Relaxed crystal structures

SrTeO4 (Pbcn), relaxed in PBE0:
{"group": "Pbcn", "cell": {"a": 5.603, "b": 13.13, "c": 5.024}, "sites": [["Sr", "4c", 0, 0.167, 0.25], ["Te", "4c", 0, 0.4309, 0.25], ["O", "8d", 0.1854, 0.4577, 0.5719], ["O", "8d", 0.2122, 0.3341, 0.1303]]}
